Relaxed point defects in YSc2O4 (Pnma)

Each is one defect in a periodic cell, named by the atoms that it adds and removes. Nearby atoms may have rearranged, and its site needn't be the most stable one. Unless it was free, the lattice is the bulk crystal's, which may come from another functional.

One O vacancy (O63Sc32Y16), relaxed in r2SCAN:
111
Lattice="9.1289 -6.3437 0 18.2577 0 0 18.2577 -12.6875 11.1625" pbc="T T T"
O 14.942 -5.551 0.201
O 24.084 -5.551 0.17
O 5.821 -2.373 0.183
O 14.95 -2.384 0.183
O 8.512 -5.551 0.984
O 17.636 -5.551 0.993
O 8.51 -2.378 0.987
O 17.639 -2.38 0.987
Sc 19.177 -7.136 1.141
Sc 28.31 -7.136 1.13
Sc 10.053 -3.965 1.13
Sc 19.177 -3.966 1.141
Sc 13.033 -5.551 1.286
Sc 22.165 -5.551 1.255
Sc 3.906 -2.381 1.266
Sc 13.035 -2.377 1.266
Y 25.198 -7.135 1.634
Y 6.941 -3.966 1.634
Y 16.068 -7.136 1.655
Y 16.068 -3.965 1.655
O 20.353 -8.699 2.227
O 29.482 -8.746 2.227
O 20.359 -5.551 2.239
O 22.871 -7.132 2.346
O 11.228 -5.551 2.252
O 22.871 -3.97 2.346
O 13.694 -7.139 2.405
O 13.694 -3.962 2.405
O 18.285 -7.135 3.232
O 27.425 -7.139 3.226
O 9.167 -3.963 3.226
O 18.285 -3.966 3.232
O 15.798 -8.733 3.34
O 24.927 -8.712 3.34
O 24.934 -5.551 3.345
O 15.779 -5.551 3.354
Y 20.617 -10.283 3.915
Y 11.489 -7.162 3.915
Y 29.752 -10.318 3.951
Y 20.623 -7.128 3.951
Sc 17.597 -8.724 4.327
Sc 26.725 -8.721 4.327
Sc 8.486 -5.551 4.32
Sc 17.587 -5.551 4.329
Sc 32.871 -10.315 4.438
Sc 23.743 -7.131 4.438
Sc 23.736 -10.28 4.461
Sc 14.608 -7.166 4.461
O 13.069 -8.769 4.595
O 22.198 -8.676 4.595
O 22.2 -5.551 4.595
O 19.554 -11.895 5.405
O 28.637 -11.895 5.413
O 19.518 -8.736 5.412
O 28.646 -8.71 5.412
O 16.997 -10.311 5.745
O 26.115 -10.309 5.748
O 16.986 -7.136 5.748
O 26.126 -7.134 5.745
O 23.445 -13.492 6.592
O 32.57 -13.479 6.581
O 23.445 -10.297 6.592
O 32.57 -10.31 6.581
Sc 21.918 -11.895 6.711
Sc 31.027 -11.895 6.73
Sc 12.785 -8.725 6.72
Sc 21.914 -8.721 6.72
Sc 28.042 -13.479 6.835
Sc 37.166 -13.479 6.833
Sc 18.909 -10.31 6.833
Sc 28.042 -10.31 6.835
Y 25.005 -11.895 7.224
Y 34.141 -11.895 7.217
Y 15.889 -8.724 7.224
Y 25.018 -8.721 7.224
O 20.721 -13.482 7.79
O 29.845 -13.485 7.821
O 20.721 -10.307 7.79
O 29.845 -10.304 7.821
O 27.339 -15.068 7.924
O 36.468 -15.065 7.924
O 18.208 -11.895 7.92
O 27.338 -11.895 7.927
O 22.775 -15.064 8.828
O 31.903 -15.068 8.828
O 22.78 -11.895 8.834
O 31.904 -11.895 8.823
O 25.281 -13.48 8.936
O 34.41 -13.481 8.928
O 16.152 -10.308 8.928
O 25.281 -10.309 8.936
Y 29.585 -15.066 9.526
Y 38.714 -15.067 9.526
Y 20.464 -11.895 9.525
Y 29.583 -11.895 9.529
Sc 32.608 -16.653 9.926
Sc 41.735 -16.652 9.915
Sc 23.479 -13.48 9.926
Sc 32.606 -13.481 9.915
Sc 26.471 -15.065 10.019
Sc 35.599 -15.068 10.019
Sc 17.342 -11.895 10.014
Sc 26.471 -11.895 10.019
O 28.015 -16.656 10.159
O 37.138 -16.652 10.167
O 28.009 -13.481 10.167
O 37.143 -13.477 10.159
O 30.687 -16.653 11.013
O 39.819 -16.652 10.999
O 21.558 -13.48 11.013
O 30.69 -13.481 10.999
